Relaxed structures from a DFT study of these cases:
- the reaction Hf* + Cl* + HI(g) → HfI* + HCl(g) at a top Hf atom (originally bonded to 4 O and 3 Cl) on chlorinated monoclinic HfO2(-111), with 9.2 Cl per nm²
- the reaction HfI* + 3 Cl* → Hf vacancy + HfCl3I(g) at a top Hf atom (originally bonded to 4 O and 3 Cl) on chlorinated monoclinic HfO2(-111), with 9.2 Cl per nm²
- the reaction Hf* + 4 Cl* → Hf vacancy + HfCl4(g) at a top Hf atom (originally bonded to 4 O and 3 Cl) on chlorinated monoclinic HfO2(-111), with 9.2 Cl per nm²
- the reaction Hf* + 4 Cl* + HI(g) → Hf vacancy + HfCl3I(g) + HCl(g) at a top Hf atom (originally bonded to 4 O and 3 Cl) on chlorinated monoclinic HfO2(-111), with 9.2 Cl per nm²
- a top Hf atom (originally bonded to 4 O and 3 Cl) carrying 1 I (the surface has 1 Cl fewer) on chlorinated monoclinic HfO2(-111), with 9.2 Cl per nm²

They can include metastable forms and reference structures, such as a clean host or a free molecule. Learned potentials proposed many of the starting structures, and made any amorphous part.

A slab (23 Cl, 36 Hf, 1 I and 60 O atoms), relaxed in r2SCAN+rVV10 with the first 42 atoms held:
120
Lattice="11.8704 0 0 -4.9449 11.0328 0 0 0 30" pbc="T T F"
Cl 4.511 2.11 6
Cl -1.092 5.788 6.001
Cl 5.171 9.465 6
Cl -0.351 2.509 6.469
Cl 5.913 6.187 6.468
Cl 0.31 9.863 6.469
Cl 7.944 3.608 6.684
Cl 2.34 7.286 6.684
Cl -3.265 10.963 6.684
Cl 7.888 0.628 6.99
Cl 2.283 4.305 6.99
Cl -3.322 7.982 6.99
O 10.39 0.469 8.192
Hf 9.594 2.335 8.177
O 4.785 4.146 8.191
Hf 3.989 6.012 8.177
O -0.821 7.824 8.192
Hf -1.616 9.69 8.177
Hf 3.752 2.41 8.281
Hf -1.853 6.087 8.281
Hf 4.413 9.765 8.281
O 4.139 0.48 8.472
O -1.466 4.158 8.473
O 4.799 7.835 8.473
Hf 6.124 0.074 8.667
Hf 0.519 3.752 8.666
Hf 6.784 7.429 8.666
O 1.78 2.051 8.759
O 8.045 5.729 8.76
O 2.44 9.406 8.759
Hf 0.452 0.42 8.874
Hf 6.717 4.098 8.874
Hf 1.112 7.775 8.874
O 5.896 2.092 9.122
O 0.29 5.77 9.121
O 6.556 9.447 9.121
O -0.585 2.196 9.509
O 5.681 5.873 9.509
O 0.076 9.551 9.509
O 8.383 2.891 9.671
O 2.777 6.569 9.671
O -2.828 10.246 9.671
O 3.761 2.922 10.387
O -1.845 6.599 10.388
O 4.418 10.273 10.387
O 6.625 0.187 10.749
O 1.019 3.87 10.747
O 7.281 7.546 10.748
O 0.229 0.289 10.985
O 6.493 3.967 10.985
O 0.892 7.643 10.986
Hf 5.439 2.032 11.285
Hf -0.17 5.711 11.282
Hf 6.098 9.388 11.282
O 4.191 0.41 11.45
O -1.413 4.088 11.45
O 4.852 7.763 11.462
Hf -0.273 2.316 11.621
Hf 5.995 5.992 11.627
Hf 0.388 9.669 11.62
Hf 8.527 3.479 11.665
Hf 2.925 7.152 11.672
Hf -2.683 10.832 11.665
O 9.672 1.693 11.823
O 4.065 5.369 11.843
O -1.538 9.047 11.824
Hf 8.432 0.063 11.981
Hf 2.826 3.734 11.98
Hf -2.781 7.417 11.982
O 1.755 1.821 12.293
O 8.023 5.5 12.286
O 2.418 9.166 12.302
O 7.239 1.91 12.513
O 1.628 5.586 12.52
O -3.974 9.261 12.514
O 4.5 2.846 12.883
O -1.104 6.526 12.885
O 5.16 10.206 12.878
O -0.119 2.908 13.641
O 0.536 10.254 13.635
O 8.842 3.588 13.748
O 6.133 6.549 13.654
O -2.373 10.939 13.745
O 3.234 7.248 13.774
O 7.971 0 14.141
O 2.378 3.681 14.143
O -3.24 7.355 14.144
Hf 1.543 1.676 14.408
Hf 7.81 5.353 14.41
Hf 2.204 9.037 14.414
O 0.206 0.059 14.501
O 6.467 3.735 14.51
O 0.869 7.413 14.536
Hf 7.73 2.022 14.567
Hf 2.11 5.696 14.563
Hf -3.484 9.377 14.569
O 9.716 1.622 14.791
O -1.501 8.977 14.801
O 4.076 5.311 14.916
Hf 4.496 3.373 15.003
Hf -1.112 7.048 14.998
Hf 5.16 10.726 14.988
O 3.462 1.631 15.095
Hf -1.358 3.442 15.134
O -2.141 5.306 15.118
O 4.13 8.984 15.084
Hf -0.7 10.802 15.123
Hf 4.917 7.125 15.164
Cl 5.991 1.457 16.248
Cl 0.382 5.129 16.262
Cl 6.645 8.833 16.271
Cl 0.305 2.157 16.604
Cl 6.649 5.849 16.599
Cl 0.936 9.543 16.598
Cl 8.6 3.24 16.812
Cl -2.621 10.62 16.802
Cl 3.832 3.558 17.322
Cl -1.799 7.346 17.296
Cl 4.421 11.015 17.275
I 3.103 7.023 17.394

A slab (23 Cl, 36 Hf, 1 I and 60 O atoms), relaxed in r2SCAN+rVV10 with the first 42 atoms held:
120
Lattice="11.8704 0 0 -4.9449 11.0328 0 0 0 30" pbc="T T F"
Cl 4.511 2.11 6
Cl -1.092 5.788 6.001
Cl 5.171 9.465 6
Cl -0.351 2.509 6.469
Cl 5.913 6.187 6.468
Cl 0.31 9.863 6.469
Cl 7.944 3.608 6.684
Cl 2.34 7.286 6.684
Cl -3.265 10.963 6.684
Cl 7.888 0.628 6.99
Cl 2.283 4.305 6.99
Cl -3.322 7.982 6.99
O 10.39 0.469 8.192
Hf 9.594 2.335 8.177
O 4.785 4.146 8.191
Hf 3.989 6.012 8.177
O -0.821 7.824 8.192
Hf -1.616 9.69 8.177
Hf 3.752 2.41 8.281
Hf -1.853 6.087 8.281
Hf 4.413 9.765 8.281
O 4.139 0.48 8.472
O -1.466 4.158 8.473
O 4.799 7.835 8.473
Hf 6.124 0.074 8.667
Hf 0.519 3.752 8.666
Hf 6.784 7.429 8.666
O 1.78 2.051 8.759
O 8.045 5.729 8.76
O 2.44 9.406 8.759
Hf 0.452 0.42 8.874
Hf 6.717 4.098 8.874
Hf 1.112 7.775 8.874
O 5.896 2.092 9.122
O 0.29 5.77 9.121
O 6.556 9.447 9.121
O -0.585 2.196 9.509
O 5.681 5.873 9.509
O 0.076 9.551 9.509
O 8.383 2.891 9.671
O 2.777 6.569 9.671
O -2.828 10.246 9.671
O 3.761 2.921 10.389
O -1.845 6.598 10.387
O 4.417 10.273 10.388
O 6.625 0.192 10.748
O 1.018 3.868 10.747
O 7.282 7.542 10.747
O 0.228 0.288 10.985
O 6.497 3.969 10.985
O 0.888 7.643 10.986
Hf 5.438 2.036 11.286
Hf -0.166 5.706 11.284
Hf 6.098 9.387 11.28
O -1.415 4.085 11.448
O 4.194 0.411 11.452
O 4.855 7.763 11.464
Hf -0.272 2.313 11.622
Hf 5.991 5.995 11.629
Hf 0.389 9.67 11.621
Hf 8.528 3.474 11.666
Hf 2.919 7.155 11.67
Hf -2.68 10.834 11.663
O 9.67 1.69 11.821
O 4.066 5.372 11.828
O -1.535 9.043 11.829
Hf 8.427 0.061 11.983
Hf 2.824 3.743 11.982
Hf -2.777 7.414 11.978
O 1.76 1.818 12.288
O 8.017 5.499 12.296
O 2.414 9.174 12.296
O 7.239 1.911 12.522
O 1.631 5.587 12.513
O -3.971 9.259 12.507
O 4.51 2.866 12.885
O -1.117 6.503 12.887
O 5.153 10.196 12.879
O -0.115 2.907 13.634
O 0.536 10.256 13.64
O 6.14 6.566 13.676
O -2.362 10.934 13.74
O 8.846 3.591 13.754
O 3.225 7.26 13.753
O 7.964 -0.001 14.148
O 2.369 3.677 14.13
O -3.23 7.355 14.146
Hf 1.552 1.677 14.405
Hf 7.816 5.356 14.408
Hf 2.199 9.027 14.416
O 0.212 0.063 14.479
O 6.486 3.742 14.525
O 0.851 7.412 14.507
Hf 7.735 2.018 14.577
Hf 2.114 5.694 14.575
Hf -3.475 9.383 14.552
O 9.723 1.614 14.763
O 4.099 5.303 14.817
O -1.494 8.977 14.817
Hf 4.497 3.375 14.995
Hf -1.116 7.042 14.998
Hf 5.166 10.724 14.976
O 3.486 1.622 15.061
Hf -1.353 3.44 15.129
O 4.119 8.987 15.109
Hf -0.688 10.796 15.134
O -2.163 5.302 15.158
Hf 4.892 7.126 15.153
Cl 6.654 8.835 16.23
Cl 5.972 1.513 16.292
Cl 0.367 5.125 16.257
Cl 0.297 2.146 16.591
Cl 0.987 9.559 16.606
Cl 8.682 3.146 16.847
Cl 2.917 6.961 16.789
Cl -2.623 10.639 16.797
I 6.544 5.739 17.101
Cl 3.544 3.605 17.231
Cl -1.747 7.37 17.312
Cl 4.461 10.996 17.277

A slab (23 Cl, 36 Hf, 1 I and 60 O atoms), relaxed in r2SCAN+rVV10 with the first 42 atoms held:
120
Lattice="11.8704 0 0 -4.9449 11.0328 0 0 0 30" pbc="T T F"
Cl 4.511 2.11 6
Cl -1.092 5.788 6.001
Cl 5.171 9.465 6
Cl -0.351 2.509 6.469
Cl 5.913 6.187 6.468
Cl 0.31 9.863 6.469
Cl 7.944 3.608 6.684
Cl 2.34 7.286 6.684
Cl -3.265 10.963 6.684
Cl 7.888 0.628 6.99
Cl 2.283 4.305 6.99
Cl -3.322 7.982 6.99
O 10.39 0.469 8.192
Hf 9.594 2.335 8.177
O 4.785 4.146 8.191
Hf 3.989 6.012 8.177
O -0.821 7.824 8.192
Hf -1.616 9.69 8.177
Hf 3.752 2.41 8.281
Hf -1.853 6.087 8.281
Hf 4.413 9.765 8.281
O 4.139 0.48 8.472
O -1.466 4.158 8.473
O 4.799 7.835 8.473
Hf 6.124 0.074 8.667
Hf 0.519 3.752 8.666
Hf 6.784 7.429 8.666
O 1.78 2.051 8.759
O 8.045 5.729 8.76
O 2.44 9.406 8.759
Hf 0.452 0.42 8.874
Hf 6.717 4.098 8.874
Hf 1.112 7.775 8.874
O 5.896 2.092 9.122
O 0.29 5.77 9.121
O 6.556 9.447 9.121
O -0.585 2.196 9.509
O 5.681 5.873 9.509
O 0.076 9.551 9.509
O 8.383 2.891 9.671
O 2.777 6.569 9.671
O -2.828 10.246 9.671
O 3.759 2.924 10.37
O -1.862 6.611 10.387
O 4.444 10.276 10.418
O 6.638 0.195 10.741
O 1.004 3.867 10.738
O 7.273 7.551 10.76
O 0.232 0.288 10.998
O 6.491 3.964 10.967
O 0.881 7.647 10.999
Hf 5.455 2.009 11.227
Hf -0.181 5.712 11.293
Hf 6.102 9.372 11.306
O 4.2 0.414 11.449
O 4.842 7.752 11.439
O -1.419 4.074 11.457
Hf 5.961 5.974 11.546
Hf -0.274 2.307 11.632
Hf 0.391 9.664 11.635
Hf 8.531 3.453 11.672
Hf 2.896 7.157 11.749
Hf -2.683 10.847 11.682
O 9.676 1.671 11.845
O 4.056 5.362 11.831
O -1.544 9.06 11.831
Hf 2.77 3.782 11.949
Hf 8.411 0.065 11.992
Hf -2.772 7.449 11.989
O 1.761 1.849 12.308
O 7.965 5.502 12.308
O 2.443 9.188 12.281
O 7.242 1.939 12.503
O 1.577 5.591 12.512
O -3.957 9.298 12.544
O 4.506 2.846 12.803
O -1.171 6.482 12.886
O 5.156 10.128 12.962
O -0.155 2.808 13.649
O 0.513 10.173 13.614
O 8.913 3.584 13.769
O 3.087 7.244 13.817
O -2.333 11.032 13.78
Cl 5.789 6.64 13.99
O 2.542 3.802 14.077
O -3.218 7.349 14.147
O 3.088 11.03 14.115
Hf 1.494 1.712 14.439
Hf 7.894 5.336 14.363
Hf 2.183 9.026 14.406
O 0.216 0.106 14.618
Hf 7.67 2.009 14.639
O 6.519 3.863 14.582
O 0.796 7.546 14.632
Hf -3.424 9.396 14.639
Hf 4.585 3.158 14.75
Hf 1.939 5.751 14.684
O -1.465 8.989 14.895
O 9.734 1.569 15.041
Hf -1.123 6.968 15.036
Hf 5.13 10.66 14.973
O 5.748 1.471 15.071
O 0.098 5.123 15.093
Hf -0.67 10.936 15.117
Hf -1.315 3.55 15.161
O 3.31 1.743 15.398
O -2.353 5.3 15.468
O 3.768 9.152 15.717
Cl 6.66 8.676 16.115
Cl 4.027 4.97 16.286
Cl 0.445 2.553 16.662
Cl 1.061 10.009 16.657
Cl 8.274 3.068 16.87
Cl -2.603 10.576 16.853
Cl 2.059 6.973 17.222
Cl -1.284 7.259 17.404
Cl 4.905 10.983 17.63
Hf 3.603 8.847 17.752
Cl 5.173 7.463 18.714
I 2.298 9.654 19.989

A slab (23 Cl, 36 Hf, 1 I and 60 O atoms), relaxed in r2SCAN+rVV10 with the first 42 atoms held:
120
Lattice="11.8704 0 0 -4.9449 11.0328 0 0 0 30" pbc="T T F"
Cl 4.511 2.11 6
Cl -1.092 5.788 6.001
Cl 5.171 9.465 6
Cl -0.351 2.509 6.469
Cl 5.913 6.187 6.468
Cl 0.31 9.863 6.469
Cl 7.944 3.608 6.684
Cl 2.34 7.286 6.684
Cl -3.265 10.963 6.684
Cl 7.888 0.628 6.99
Cl 2.283 4.305 6.99
Cl -3.322 7.982 6.99
O 10.39 0.469 8.192
Hf 9.594 2.335 8.177
O 4.785 4.146 8.191
Hf 3.989 6.012 8.177
O -0.821 7.824 8.192
Hf -1.616 9.69 8.177
Hf 3.752 2.41 8.281
Hf -1.853 6.087 8.281
Hf 4.413 9.765 8.281
O 4.139 0.48 8.472
O -1.466 4.158 8.473
O 4.799 7.835 8.473
Hf 6.124 0.074 8.667
Hf 0.519 3.752 8.666
Hf 6.784 7.429 8.666
O 1.78 2.051 8.759
O 8.045 5.729 8.76
O 2.44 9.406 8.759
Hf 0.452 0.42 8.874
Hf 6.717 4.098 8.874
Hf 1.112 7.775 8.874
O 5.896 2.092 9.122
O 0.29 5.77 9.121
O 6.556 9.447 9.121
O -0.585 2.196 9.509
O 5.681 5.873 9.509
O 0.076 9.551 9.509
O 8.383 2.891 9.671
O 2.777 6.569 9.671
O -2.828 10.246 9.671
O 3.756 2.93 10.384
O -1.869 6.606 10.381
O 4.448 10.272 10.409
O 6.632 0.196 10.738
O 1.013 3.853 10.742
O 7.27 7.544 10.756
O 0.249 0.301 11.007
O 6.494 3.963 10.968
O 0.874 7.643 10.995
Hf 5.448 2.019 11.252
Hf -0.188 5.704 11.278
Hf 6.11 9.373 11.298
O 4.193 0.413 11.444
O -1.417 4.072 11.464
O 4.859 7.755 11.473
Hf -0.257 2.316 11.642
Hf 5.958 5.968 11.55
Hf 0.385 9.664 11.623
Hf 8.533 3.445 11.675
Hf 2.899 7.164 11.723
Hf -2.677 10.847 11.688
O 9.688 1.67 11.837
O 4.049 5.373 11.794
O -1.554 9.057 11.827
Hf 8.41 0.067 11.975
Hf 2.818 3.767 11.991
Hf -2.777 7.441 11.984
O 7.952 5.503 12.318
O 2.432 9.199 12.253
O 1.778 1.864 12.365
O 7.261 1.922 12.495
O 1.569 5.576 12.48
O -3.97 9.284 12.54
O 4.52 2.843 12.829
O -1.179 6.485 12.877
O 5.158 10.131 12.95
O 0.487 10.169 13.604
O -0.144 2.785 13.675
O 8.942 3.579 13.768
O 3.056 7.261 13.774
O -2.354 10.988 13.781
Cl 5.679 6.47 14.077
O -3.256 7.331 14.141
O 3.078 11.005 14.097
O 2.704 3.957 14.195
Hf 7.876 5.304 14.372
Hf 2.164 9.029 14.381
Hf 1.455 1.652 14.477
O 6.556 3.784 14.498
O 0.197 0.072 14.629
Hf 7.661 1.981 14.636
Hf 1.84 5.788 14.587
O 0.749 7.57 14.61
Hf -3.442 9.37 14.629
Hf 4.614 3.168 14.878
O -1.499 8.966 14.934
O 9.726 1.536 15.039
O 0.035 5.108 15.025
Hf -1.158 6.955 15.039
Hf 5.106 10.631 14.951
O 5.754 1.427 15.104
Hf -0.675 10.921 15.117
Hf -1.348 3.539 15.178
O 3.296 1.714 15.346
O 9.48 5.304 15.504
O 3.769 9.115 15.677
Cl 6.624 8.634 16.082
Cl 1.061 9.9 16.632
Cl 0.435 2.557 16.674
Cl -2.643 10.583 16.849
Cl 8.306 3.056 16.858
Cl 4.693 4.267 16.973
Cl 2.465 6.588 16.951
Cl -1.033 7.176 17.415
Hf 3.729 8.701 17.688
Cl 4.863 10.9 17.665
Cl 5.318 7.39 18.716
I 2.217 9.187 19.872

A molecule (3 Cl, 1 Hf and 1 I atoms), relaxed in r2SCAN+rVV10:
5
pbc="F F F"
Hf 0.01 0.053 -0.042
Cl -1.823 0.318 -1.402
Cl 0.326 1.971 1.183
Cl 1.866 -0.328 -1.341
I -0.379 -2.014 1.603
